Relaxed point defects in Bi14Mo5O36 (C2)

Each is one defect in a periodic cell, named by the atoms that it adds and removes. Nearby atoms may have rearranged, and its site needn't be the most stable one. Unless it was free, the lattice is the bulk crystal's, which may come from another functional.

One interstitial Ag atom (AgBi28Mo10O72, charge +1), loosely relaxed in r2SCAN:
111
Lattice="1.4571 -5.6649 -8.5403 -1.4571 -5.6649 8.5403 -17.2408 -2.8325 -0.0618" pbc="T T T"
O -13.583 -7.825 -7.645
O -0.37 -6.484 -6.87
Bi -9.853 -8.476 -6.631
O -3.306 -7.819 -6.266
O -8.191 -7.255 -5.928
Bi -15.35 -8.504 -5.817
O -5.873 -6.177 -5.37
O -11.126 -7.252 -5.302
O -13.8 -9.914 -4.833
O -13.834 -7.034 -4.847
Bi -3.677 -5.752 -4.792
Bi -6.466 -8.162 -4.584
O 0.709 -7.213 -4.355
O 0.72 -4.368 -4.289
Bi -9.28 -5.315 -3.988
Bi -12.083 -8.638 -3.845
O -1.982 -7.03 -3.844
O -1.933 -4.154 -3.71
Bi -14.983 -11.356 -3.584
O -4.692 -7.155 -3.353
Bi -14.953 -5.671 -3.4
O -4.632 -4.4 -3.277
O -9.891 -9.034 -3.211
O -7.477 -7.113 -2.984
Bi -0.469 -5.635 -2.829
O -7.547 -10.047 -2.743
O -7.552 -4.399 -2.693
O -12.306 -10.775 -2.289
Bi -3.253 -8.599 -2.328
O -12.412 -4.949 -2.34
Bi -3.244 -2.922 -2.3
Bi -5.878 -5.631 -1.976
O -15.377 -9.229 -1.772
Bi -8.613 -8.431 -1.659
O -15.568 -3.802 -1.74
O -10.373 -6.694 -1.626
Bi -8.603 -2.809 -1.612
O -13.425 -7.2 -1.545
O -16.475 -6.677 -1.383
O -16.633 -12.322 -1.321
O -2.196 -10.498 -0.952
Mo -11.27 -11.093 -0.872
Mo -11.579 -5.616 -0.879
O -2.198 -4.848 -0.949
O -1.166 -1.851 -0.858
O -1.324 -7.482 -0.821
Ag -14.333 -11.442 -0.695
O -5.22 -9.196 -0.736
O -5.203 -3.526 -0.723
Mo -14.36 -8.356 -0.602
Mo -14.471 -3.195 -0.461
O -10.358 -9.677 -0.298
O -10.52 -4.316 -0.314
O -4.062 -6.874 -0.179
O -4.037 -1.184 -0.189
Mo -17.205 -5.679 -0.097
Mo -0.165 -8.52 0.022
O -13.164 -9.5 0.068
O -13.291 -4.381 0.162
O -6.787 -7.103 0.349
O -6.783 -1.422 0.321
Mo -2.877 -11.341 0.48
Mo -2.865 -5.724 0.465
O -11.886 -11.938 0.562
O -11.986 -6.539 0.664
O -15.997 -4.657 0.741
O -16.178 -10.37 0.783
Mo -5.679 -8.398 0.832
O -15.099 -7.602 0.835
Mo -5.683 -2.714 0.821
O -0.713 -3.807 1.248
O -0.885 -9.509 1.308
O -3.847 -10.209 1.412
O -3.797 -4.578 1.414
O -6.831 -9.547 1.542
O -6.84 -3.86 1.528
Bi -8.57 -11.277 1.597
Bi -8.566 -5.634 1.555
O -1.804 -6.497 1.683
Bi -11.335 -8.439 1.936
O -4.779 -7.823 2.291
Bi -13.969 -5.816 2.258
Bi -14.031 -11.422 2.408
O -9.639 -7.234 2.609
Bi -16.841 -8.524 2.709
O -9.755 -4.296 2.833
O -9.714 -9.982 2.927
O -7.371 -6.135 3.195
Bi -2.396 -8.47 3.32
O -12.59 -7.254 3.28
O -12.518 -4.334 3.267
Bi -2.44 -2.799 3.265
O -12.577 -10.055 3.38
O -15.346 -7.041 3.63
O -15.26 -9.922 3.729
Bi -5.143 -5.763 3.745
Bi -7.926 -8.148 3.974
O -0.748 -7.206 4.242
O -0.76 -4.366 4.216
Bi -10.706 -5.329 4.498
O -3.461 -7.035 4.731
Bi -13.572 -8.645 4.782
O -3.419 -4.148 4.777
O -6.154 -7.155 5.199
O -6.102 -4.404 5.251
O -11.353 -8.984 5.366
O -8.939 -7.161 5.614
Bi -1.942 -5.652 5.711
Bi -7.353 -5.611 6.567
O -11.455 -6.486 7.031
O -14.888 -7.804 7.131

One interstitial Ag atom (AgBi28Mo10O72, charge +3), loosely relaxed in r2SCAN:
111
Lattice="1.4571 -5.6649 -8.5403 -1.4571 -5.6649 8.5403 -17.2408 -2.8325 -0.0618" pbc="T T T"
O -13.595 -7.708 -7.845
O -0.428 -6.487 -6.822
O -8.397 -7.162 -6.319
O -3.299 -7.822 -6.22
Ag -9.79 -5.796 -5.892
Bi -15.439 -8.567 -5.831
O -11.176 -7.245 -5.651
O -5.906 -6.26 -5.328
O -13.915 -7.02 -5.015
O -13.814 -9.902 -4.825
Bi -3.671 -5.735 -4.7
Bi -6.311 -8.241 -4.307
O 0.722 -7.22 -4.287
O 0.719 -4.398 -4.289
Bi -12.159 -8.627 -3.907
O -2.011 -7.055 -3.779
O -1.951 -4.164 -3.702
Bi -14.946 -5.715 -3.459
Bi -14.916 -11.335 -3.395
O -4.7 -9.962 -3.307
Bi -8.999 -5.326 -3.267
O -9.932 -9.004 -3.196
O -4.692 -7.163 -3.25
O -4.639 -4.415 -3.164
O -7.445 -7.116 -2.785
Bi -0.432 -5.654 -2.793
O -7.531 -9.999 -2.736
O -12.535 -10.501 -2.448
O -12.441 -4.999 -2.398
Bi -3.154 -8.589 -2.278
Bi -3.17 -2.913 -2.267
O -7.593 -4.348 -2.031
O -15.434 -9.324 -1.76
Bi -5.721 -5.612 -1.704
O -15.529 -3.79 -1.73
Bi -8.673 -8.528 -1.589
O -13.372 -7.395 -1.613
O -10.263 -6.568 -1.639
Bi -8.795 -2.484 -1.479
O -16.606 -12.309 -1.399
O -16.465 -6.708 -1.379
Mo -11.567 -11.05 -1.014
O -2.234 -10.531 -0.947
Mo -11.594 -5.53 -0.924
O -2.163 -4.812 -0.92
O -1.275 -7.493 -0.848
O -1.178 -1.901 -0.819
O -5.204 -9.177 -0.656
Mo -14.381 -2.967 -0.667
Mo -14.345 -8.494 -0.629
O -5.021 -3.597 -0.577
O -10.504 -4.232 -0.395
O -10.481 -9.823 -0.326
O -4.013 -6.797 -0.163
Mo -17.231 -5.762 -0.072
O -4.091 -1.133 -0.127
O -13.185 -9.669 0.031
Mo -0.109 -8.55 -0.026
O -13.187 -4.136 0.035
O -12.12 -12.095 0.287
O -6.795 -1.497 0.312
O -6.745 -7.124 0.435
Mo -2.905 -11.311 0.524
Mo -2.772 -5.695 0.522
O -12.02 -6.421 0.594
O -16.138 -10.411 0.785
O -15.012 -7.68 0.821
O -16.063 -4.772 0.821
Mo -5.608 -8.393 0.92
Mo -5.647 -2.741 0.885
O -0.849 -9.567 1.227
O -0.757 -3.92 1.263
Bi -8.332 -11.257 1.524
O -3.846 -10.148 1.463
Bi -8.501 -5.622 1.546
O -3.677 -4.616 1.563
O -6.763 -3.915 1.602
O -6.725 -9.523 1.741
O -1.722 -6.572 1.67
Bi -11.404 -3.104 1.696
Bi -11.323 -8.344 1.846
Bi -14.327 -11.4 2.077
Bi -14.106 -5.824 2.249
O -4.664 -7.731 2.312
O -9.602 -7.235 2.595
Bi -16.873 -8.501 2.734
O -9.783 -10.099 2.816
O -9.762 -4.27 2.755
O -12.609 -10.046 3.06
O -12.592 -7.239 3.209
O -7.359 -6.119 3.231
O -12.549 -4.338 3.233
Bi -2.389 -8.481 3.322
Bi -2.381 -2.82 3.329
O -15.254 -9.931 3.661
O -15.294 -7.041 3.686
Bi -5.076 -5.736 3.778
Bi -7.919 -8.042 4.04
O -0.729 -7.224 4.254
O -0.747 -4.38 4.265
Bi -10.739 -5.275 4.463
Bi -13.595 -8.647 4.644
O -3.445 -7.041 4.739
O -3.412 -4.18 4.826
O -6.156 -7.114 5.241
O -11.308 -8.973 5.426
O -8.954 -7.088 5.682
Bi -1.898 -5.67 5.746
Bi -7.306 -5.586 6.591
O -11.797 -6.403 6.685
O -14.963 -7.586 6.774

One interstitial Ag atom (AgBi28Mo10O72, charge -1), loosely relaxed in r2SCAN:
111
Lattice="1.4571 -5.6649 -8.5403 -1.4571 -5.6649 8.5403 -17.2408 -2.8325 -0.0618" pbc="T T T"
O -13.73 -7.592 -7.657
Bi -9.781 -8.555 -6.603
O -0.454 -6.346 -6.646
O -3.198 -7.886 -6.244
Bi -15.37 -8.462 -5.756
O -8.155 -7.256 -5.779
O -5.756 -6.407 -5.462
O -11.14 -7.268 -5.423
O -13.755 -9.864 -4.831
O -13.808 -6.982 -4.812
Bi -3.62 -5.808 -4.787
Bi -6.477 -8.269 -4.545
O -16.502 -9.994 -4.327
O -16.447 -7.17 -4.275
Bi -9.169 -5.411 -4.121
Bi -12.104 -8.542 -3.906
O -1.985 -7.044 -3.802
O -1.91 -4.133 -3.761
Bi -14.926 -11.3 -3.405
O -9.812 -9.041 -3.31
O -4.697 -7.176 -3.313
Bi -14.86 -5.621 -3.337
O -7.243 -4.614 -3.328
O -4.505 -4.469 -3.23
O -7.453 -7.286 -2.855
Bi -0.454 -5.599 -2.784
O -7.618 -10.266 -2.579
O -11.205 -11.693 -2.326
Bi -3.259 -8.667 -2.263
O -12.418 -4.985 -2.281
Bi -3.174 -2.966 -2.299
Bi -5.887 -5.713 -2.067
O -13.278 -9.993 -2.04
Bi -8.663 -8.588 -1.621
O -13.642 -7.392 -1.62
O -10.369 -6.81 -1.617
O -15.764 -9.298 -1.544
O -16.702 -6.455 -1.486
Bi -8.364 -3.144 -1.481
O -13.566 -12.652 -1.41
O -16.547 -12.225 -1.38
Mo -12.037 -10.832 -0.982
O -2.143 -10.489 -1.018
Mo -11.479 -5.628 -0.898
O -2.206 -4.893 -0.917
O -5.244 -9.234 -0.798
O -1.258 -7.456 -0.697
O -5.086 -3.497 -0.698
O -10.787 -9.642 -0.613
Mo -14.458 -8.558 -0.6
O -1.245 -1.641 -0.537
O -10.349 -4.436 -0.248
O -3.981 -7.015 -0.122
O -3.971 -1.114 -0.114
Mo -0.037 -8.504 0.041
Mo -0.014 -2.777 0.047
O -13.096 -3.695 0.133
O -6.673 -1.443 0.32
O -13.327 -9.626 0.413
O -11.948 -11.86 0.539
Mo -2.772 -11.294 0.485
O -6.759 -7.296 0.511
O -12.184 -6.406 0.547
Mo -2.835 -5.796 0.498
O -15.163 -7.607 0.719
O -15.978 -4.679 0.78
Mo -5.554 -8.537 0.878
Mo -5.604 -2.755 0.853
O -16.121 -10.412 0.956
O -0.824 -9.578 1.221
O -3.766 -10.053 1.262
O -0.719 -3.813 1.3
O -3.839 -4.676 1.399
Bi -8.484 -11.428 1.536
O -6.591 -9.779 1.598
Bi -8.502 -5.723 1.625
O -6.793 -3.866 1.57
O -1.773 -6.461 1.782
Bi -11.326 -8.525 1.878
Bi -14.023 -11.355 2.301
Bi -14.027 -5.778 2.282
O -4.716 -7.863 2.367
O -9.62 -7.313 2.628
O -9.787 -10.05 2.696
Bi -16.779 -8.501 2.789
O -9.708 -4.368 2.873
O -12.555 -7.265 3.221
O -12.474 -9.988 3.309
Bi -2.333 -8.422 3.344
O -7.347 -6.14 3.301
O -12.522 -4.399 3.284
Bi -2.375 -2.77 3.335
O -15.258 -6.981 3.712
Bi -5.126 -5.832 3.748
O -15.152 -9.855 3.789
Bi -7.889 -8.295 3.994
O -17.885 -10.018 4.197
O -17.951 -7.193 4.208
Bi -10.775 -5.41 4.515
Bi -13.411 -8.621 4.772
O -3.358 -7.022 4.751
O -3.352 -4.144 4.824
O -6.061 -7.262 5.186
O -6.061 -4.469 5.279
O -11.219 -9.192 5.465
O -8.812 -7.386 5.702
Bi -1.884 -5.592 5.739
Bi -7.325 -5.734 6.593
O -16.76 -9.183 6.795
Mo -15.817 -8.311 8.016
Ag -11.574 -7.122 8.037

One interstitial Ag atom (AgBi28Mo10O72, charge -3), loosely relaxed in r2SCAN:
111
Lattice="1.4571 -5.6649 -8.5403 -1.4571 -5.6649 8.5403 -17.2408 -2.8325 -0.0618" pbc="T T T"
O -13.62 -7.718 -7.635
O -0.432 -6.339 -6.822
Bi -9.835 -8.557 -6.49
O -3.263 -7.781 -6.331
Bi -15.36 -8.436 -5.788
O -5.961 -6.325 -5.54
O -11.285 -7.343 -5.341
O -8.507 -7.337 -5.324
O -13.925 -6.954 -4.889
Bi -3.855 -5.75 -4.868
O -13.876 -9.859 -4.809
Bi -6.666 -8.244 -4.552
O 0.65 -7.188 -4.269
O 0.698 -4.383 -4.279
Bi -9.328 -5.463 -4.036
O -2.065 -7.037 -3.862
Bi -12.136 -8.685 -3.782
O -1.99 -4.143 -3.783
Bi -14.885 -11.271 -3.419
O -4.742 -7.134 -3.377
Bi -14.86 -5.584 -3.403
O -9.992 -9.063 -3.308
O -4.706 -4.41 -3.296
Bi -0.476 -5.658 -2.874
O -7.603 -10.06 -2.766
O -7.43 -7.166 -2.814
O -7.61 -4.462 -2.613
O -12.6 -10.748 -2.421
Bi -3.236 -8.507 -2.394
O -12.564 -5.05 -2.4
Bi -3.24 -2.94 -2.342
O -15.435 -9.216 -1.894
Bi -5.913 -5.705 -1.93
Bi -8.808 -8.53 -1.677
O -10.655 -6.921 -1.654
Bi -8.745 -2.873 -1.608
O -13.474 -7.328 -1.376
O -16.608 -6.643 -1.389
O -16.438 -12.337 -1.34
O -1.963 -10.41 -0.954
O -1.178 -7.55 -0.978
Mo -11.706 -11.344 -0.924
Mo -11.691 -5.685 -0.925
O -2.144 -4.809 -0.752
O -1.274 -1.795 -0.773
O -5.308 -9.184 -0.68
O -5.051 -3.496 -0.676
O -10.602 -10.009 -0.605
Mo -14.459 -8.54 -0.555
O -10.501 -4.443 -0.552
O -3.926 -6.884 -0.484
Mo -14.399 -2.893 -0.53
O -4.039 -0.886 -0.237
Mo -17.227 -11.321 -0.123
Mo -0.006 -2.785 -0.029
O -13.301 -9.723 0.062
O -13.243 -4.102 0.068
O -6.817 -1.475 0.263
Mo -2.789 -11.166 0.436
O -6.473 -6.972 0.504
Mo -2.852 -5.789 0.542
O -15.97 -4.541 0.491
O -16.016 -10.24 0.578
O -12.058 -6.382 0.725
O -12.049 -11.951 0.758
Mo -5.686 -2.737 0.823
Mo -5.23 -8.208 0.868
O -15.155 -7.672 0.856
Ag -8.242 -8.858 1.037
Bi -8.7 -11.566 1.328
O -3.626 -9.843 1.279
O -0.659 -9.4 1.318
O -0.584 -3.632 1.422
Bi -8.592 -5.991 1.508
O -3.74 -4.63 1.518
O -6.76 -3.925 1.526
O -1.565 -6.481 1.557
Bi -11.198 -8.551 1.947
O -4.062 -7.28 1.993
Bi -13.991 -11.475 2.228
O -6.097 -9.083 2.165
Bi -13.984 -5.847 2.211
Bi -16.788 -8.432 2.736
O -9.841 -10.185 2.858
O -9.81 -4.381 2.919
O -9.913 -7.13 3.016
O -12.704 -7.343 3.168
O -7.393 -6.245 3.23
O -12.596 -10.115 3.335
Bi -2.339 -8.435 3.321
O -12.612 -4.413 3.258
Bi -2.393 -2.778 3.277
O -15.288 -9.857 3.738
O -15.331 -6.968 3.684
Bi -5.165 -5.741 3.783
Bi -7.945 -8.188 4.114
O -0.782 -4.341 4.217
O -0.746 -7.168 4.269
Bi -10.76 -5.488 4.477
Bi -13.536 -8.659 4.73
O -3.469 -7.021 4.747
O -3.417 -4.155 4.736
O -11.332 -8.974 5.235
O -6.147 -7.22 5.21
O -6.098 -4.428 5.309
Bi -1.883 -5.616 5.681
O -8.968 -7.149 5.755
O -16.79 -9.183 6.614
Bi -7.419 -5.54 6.661
O -12.038 -6.868 6.938
O -14.837 -7.338 7.244

One interstitial Ag atom (AgBi28Mo10O72, charge -2, atomic moments summing to 0.9 μB), relaxed in r2SCAN:
111
Lattice="1.4571 -5.6649 -8.5403 -1.4571 -5.6649 8.5403 -17.2408 -2.8325 -0.0618" pbc="T T T"
O -13.608 -7.703 -7.651
O -0.432 -6.342 -6.807
Bi -9.86 -8.495 -6.527
O -3.333 -7.785 -6.36
Bi -15.379 -8.434 -5.79
O -5.993 -6.284 -5.534
O -8.505 -7.368 -5.294
O -11.28 -7.312 -5.347
O -13.922 -6.967 -4.885
Bi -3.876 -5.624 -4.868
O -13.856 -9.866 -4.825
Bi -6.592 -8.184 -4.513
O 0.657 -7.188 -4.275
O 0.689 -4.382 -4.268
Bi -9.341 -5.457 -4.019
Bi -12.152 -8.692 -3.812
O -2.06 -7.058 -3.849
O -2.021 -4.145 -3.774
Bi -14.887 -11.284 -3.434
Bi -14.881 -5.593 -3.407
O -9.989 -9.176 -3.276
O -4.781 -7.096 -3.335
O -4.728 -4.401 -3.233
Bi -0.491 -5.671 -2.864
O -7.453 -7.173 -2.784
O -7.634 -10.068 -2.732
O -7.621 -4.48 -2.664
O -12.603 -10.723 -2.427
Bi -3.221 -8.476 -2.386
O -12.547 -5.02 -2.388
Bi -3.228 -2.948 -2.306
O -15.484 -9.245 -1.885
Bi -5.936 -5.732 -1.889
Bi -8.816 -8.542 -1.651
O -10.658 -6.928 -1.665
Bi -8.719 -2.856 -1.678
O -13.497 -7.375 -1.455
O -16.634 -6.632 -1.389
O -16.411 -12.322 -1.345
O -1.923 -10.398 -0.96
O -1.182 -7.563 -0.967
Mo -11.709 -11.324 -0.94
Mo -11.676 -5.674 -0.933
O -2.271 -4.877 -0.748
O -1.262 -1.768 -0.742
O -10.64 -9.972 -0.553
O -5.362 -9.27 -0.631
Mo -14.475 -8.55 -0.582
O -5.112 -3.447 -0.626
O -10.461 -4.469 -0.516
Mo -14.377 -2.874 -0.539
O -4.043 -6.925 -0.413
O -4.026 -0.839 -0.257
Mo -17.223 -11.329 -0.121
Mo -17.236 -5.604 -0.076
O -13.321 -9.737 0.045
O -13.209 -4.059 0.081
O -6.824 -1.353 0.224
Mo -2.751 -11.162 0.428
O -15.943 -4.557 0.526
O -16.032 -10.238 0.604
O -6.68 -7.178 0.629
Mo -2.934 -5.82 0.601
O -12.056 -11.973 0.731
O -12.126 -6.404 0.671
O -15.13 -7.658 0.833
Mo -5.792 -2.671 0.823
Mo -5.172 -8.315 0.923
Ag -7.865 -9.132 0.964
O -3.579 -9.82 1.263
O -0.645 -9.418 1.32
Bi -8.8 -11.559 1.362
O -0.591 -3.642 1.412
O -6.969 -3.82 1.501
O -1.592 -6.475 1.57
Bi -8.49 -5.773 1.563
O -3.781 -4.631 1.574
Bi -11.321 -8.606 1.909
O -4.074 -7.242 2.048
Bi -14.038 -11.465 2.224
Bi -13.971 -5.83 2.19
O -5.94 -9.16 2.42
O -9.669 -7.343 2.6
Bi -16.796 -8.439 2.719
O -9.914 -10.205 2.82
O -9.743 -4.421 2.819
O -12.625 -7.313 3.167
O -12.569 -4.38 3.22
O -12.617 -10.059 3.287
Bi -2.353 -8.417 3.333
O -7.389 -6.169 3.288
Bi -2.393 -2.779 3.284
O -15.284 -9.873 3.728
O -15.294 -6.988 3.67
Bi -5.101 -5.744 3.811
Bi -7.856 -8.202 4.072
O -0.763 -4.328 4.209
O -0.733 -7.16 4.259
Bi -10.704 -5.446 4.453
Bi -13.56 -8.635 4.715
O -3.444 -7.025 4.805
O -3.394 -4.156 4.763
O -11.35 -8.97 5.21
O -6.123 -7.229 5.213
O -6.077 -4.395 5.313
O -8.985 -7.16 5.653
Bi -1.862 -5.597 5.709
O -16.779 -9.197 6.631
Bi -7.383 -5.535 6.638
O -11.998 -6.789 6.899
O -14.822 -7.33 7.204

One interstitial Ag atom (AgBi28Mo10O72, atomic moments summing to 0.9 μB), loosely relaxed in r2SCAN:
111
Lattice="1.4571 -5.6649 -8.5403 -1.4571 -5.6649 8.5403 -17.2408 -2.8325 -0.0618" pbc="T T T"
O -13.545 -7.864 -7.611
O -0.356 -6.504 -6.913
Bi -9.868 -8.431 -6.632
O -3.309 -7.819 -6.295
O -8.215 -7.267 -5.869
Bi -15.346 -8.489 -5.826
O -5.882 -6.221 -5.418
O -11.147 -7.266 -5.296
O -13.869 -7.002 -4.875
O -13.83 -9.898 -4.83
Bi -3.73 -5.761 -4.802
Bi -6.517 -8.169 -4.551
O 0.692 -7.218 -4.345
O 0.7 -4.369 -4.298
O -1.994 -7.023 -3.86
Bi -9.269 -5.297 -3.918
Bi -12.076 -8.694 -3.804
O -1.945 -4.157 -3.71
Bi -14.97 -11.334 -3.579
Bi -14.944 -5.657 -3.42
O -4.704 -7.152 -3.349
O -4.67 -4.396 -3.289
O -9.882 -8.993 -3.228
O -7.483 -7.066 -2.972
Bi -0.49 -5.649 -2.849
O -7.565 -10.016 -2.712
O -7.585 -4.346 -2.652
O -12.216 -10.767 -2.438
O -12.426 -4.937 -2.366
Bi -3.27 -8.593 -2.33
Bi -3.26 -2.926 -2.309
Bi -5.935 -5.619 -1.977
O -15.305 -9.188 -1.838
O -15.544 -3.752 -1.771
Bi -8.683 -8.436 -1.593
O -10.435 -6.708 -1.642
Bi -8.707 -2.68 -1.579
O -13.411 -7.123 -1.475
O -16.588 -12.341 -1.302
O -16.437 -6.706 -1.322
Mo -11.324 -11.036 -0.867
O -2.172 -10.474 -0.933
O -1.305 -7.507 -0.884
Mo -11.623 -5.622 -0.884
O -2.183 -4.848 -0.937
O -1.172 -1.888 -0.915
Ag -14.249 -11.484 -0.694
O -5.202 -9.218 -0.721
O -5.157 -3.53 -0.684
Mo -14.324 -8.358 -0.614
Mo -14.464 -3.225 -0.449
O -10.316 -9.582 -0.291
O -10.554 -4.319 -0.349
O -4.048 -6.887 -0.192
O -4.047 -1.14 -0.219
O -13.09 -9.536 -0.052
Mo -17.222 -5.686 -0.1
Mo -0.152 -8.521 0.004
O -13.323 -4.472 0.135
O -6.78 -7.11 0.337
O -6.804 -1.414 0.274
Mo -2.877 -11.328 0.477
Mo -2.846 -5.753 0.463
O -11.655 -11.93 0.683
O -16.153 -10.351 0.711
O -11.936 -6.542 0.704
O -16.018 -4.639 0.705
Mo -5.692 -8.409 0.834
Mo -5.715 -2.702 0.813
O -15.04 -7.709 0.88
O -0.846 -9.491 1.32
O -0.707 -3.804 1.269
O -3.824 -10.204 1.446
O -6.85 -9.554 1.531
O -3.751 -4.638 1.465
O -6.868 -3.85 1.516
Bi -8.649 -11.297 1.589
O -1.759 -6.561 1.633
Bi -8.614 -5.631 1.571
Bi -11.322 -8.47 1.91
O -4.796 -7.827 2.293
Bi -13.929 -5.837 2.266
Bi -14.004 -11.436 2.409
O -9.634 -7.28 2.583
Bi -16.828 -8.515 2.705
O -9.763 -4.314 2.856
O -9.708 -9.998 2.966
O -7.386 -6.148 3.189
Bi -2.397 -8.481 3.321
O -12.59 -7.269 3.274
O -12.546 -4.346 3.281
Bi -2.438 -2.813 3.272
O -12.6 -10.074 3.412
O -15.365 -7.026 3.624
O -15.283 -9.917 3.72
Bi -5.173 -5.772 3.744
Bi -7.952 -8.161 3.989
O -0.763 -7.205 4.247
O -0.77 -4.368 4.211
Bi -10.734 -5.327 4.569
O -3.471 -7.034 4.721
Bi -13.57 -8.641 4.787
O -3.427 -4.143 4.777
O -6.165 -7.162 5.199
O -6.111 -4.41 5.258
O -11.379 -8.949 5.362
O -8.959 -7.136 5.603
Bi -1.943 -5.658 5.694
Bi -7.381 -5.603 6.574
O -11.374 -6.386 6.992
O -14.812 -7.835 7.219

One interstitial Ag atom (AgBi28Mo10O72, charge +2, atomic moments summing to 0.9 μB), loosely relaxed in r2SCAN:
111
Lattice="1.4571 -5.6649 -8.5403 -1.4571 -5.6649 8.5403 -17.2408 -2.8325 -0.0618" pbc="T T T"
O -13.603 -7.696 -7.72
O -0.469 -6.389 -6.802
Bi -9.866 -8.455 -6.669
O -3.223 -7.765 -6.239
Bi -15.388 -8.549 -5.824
O -8.264 -7.132 -5.801
O -11.116 -7.129 -5.351
O -5.871 -6.098 -5.342
O -13.817 -7.063 -4.914
O -13.776 -9.891 -4.825
Bi -3.598 -5.751 -4.768
Bi -6.46 -8.039 -4.484
O -16.485 -10.061 -4.368
O -16.482 -7.217 -4.339
Bi -9.493 -5.546 -4.324
Bi -12.204 -8.516 -3.899
O -1.959 -7.045 -3.845
O -1.893 -4.152 -3.675
Bi -14.9 -11.37 -3.409
Bi -14.941 -5.723 -3.391
O -9.798 -8.643 -3.272
O -4.638 -7.1 -3.321
O -4.562 -4.341 -3.235
O -7.381 -7.015 -2.807
Bi -0.426 -5.69 -2.803
O -7.245 -4.263 -2.65
O -7.568 -9.914 -2.62
O -12.333 -10.762 -2.434
Bi -3.193 -8.618 -2.309
O -12.456 -4.947 -2.319
Bi -3.073 -2.932 -2.205
Bi -5.764 -5.62 -1.872
O -13.673 -7.46 -1.816
O -15.617 -9.448 -1.662
O -10.338 -6.58 -1.573
O -15.493 -3.827 -1.61
Bi -8.629 -8.265 -1.546
Bi -8.557 -2.953 -1.512
O -16.516 -12.305 -1.362
O -16.408 -6.739 -1.427
Mo -11.447 -11.291 -0.981
O -2.143 -10.53 -1.004
O -2.306 -4.978 -0.989
Mo -11.559 -5.499 -0.873
O -5.226 -9.235 -0.803
O -1.231 -7.498 -0.811
O -1.047 -1.934 -0.751
Mo -14.554 -8.438 -0.653
O -5.024 -3.486 -0.588
Mo -14.374 -2.936 -0.559
O -10.423 -9.907 -0.483
O -10.473 -4.26 -0.195
O -4.082 -0.985 -0.13
O -13.334 -9.527 0.043
Mo -0.041 -8.534 0.002
O -3.953 -7.089 0.038
Mo -17.101 -5.807 -0.046
O -13.16 -4.025 0.18
O -6.811 -1.462 0.336
O -6.701 -7.17 0.393
O -12.277 -6.53 0.415
O -12.136 -11.957 0.53
Mo -2.868 -11.194 0.501
Mo -2.782 -5.831 0.527
O -15.179 -7.538 0.792
O -16.129 -10.403 0.893
Mo -5.597 -8.47 0.874
Mo -5.636 -2.677 0.887
O -15.998 -4.813 0.959
O -0.835 -9.573 1.208
O -0.749 -3.991 1.16
O -3.807 -9.942 1.342
O -6.765 -9.667 1.448
Bi -11.498 -8.583 1.489
O -3.715 -4.736 1.511
Bi -8.556 -11.262 1.57
Bi -8.477 -5.646 1.641
O -6.706 -3.863 1.646
O -1.674 -6.573 1.731
O -9.822 -7.244 2.101
Bi -14.111 -11.424 2.178
Bi -14.06 -5.752 2.241
O -4.941 -7.902 2.477
Bi -16.851 -8.544 2.718
O -9.872 -9.993 2.758
O -9.711 -4.236 2.862
O -12.554 -7.373 3.087
O -12.577 -10.053 3.222
O -12.502 -4.209 3.241
O -7.427 -6.259 3.323
Bi -2.373 -2.812 3.303
Bi -2.36 -8.461 3.359
O -15.245 -9.918 3.71
O -15.238 -7.024 3.665
Bi -5.189 -5.831 3.757
Ag -10.576 -7.715 4.054
O -17.96 -10.051 4.21
O -17.919 -7.197 4.207
Bi -7.585 -8.438 4.29
Bi -10.753 -4.93 4.599
Bi -13.678 -8.659 4.66
O -3.428 -7.03 4.765
O -3.345 -4.137 4.808
O -6.094 -7.22 5.317
O -6.078 -4.404 5.269
O -11.332 -9.145 5.447
O -9.009 -7.282 5.583
Bi -1.889 -5.631 5.736
Bi -7.348 -5.476 6.637
O -14.947 -7.532 6.904
O -11.705 -6.805 7.035
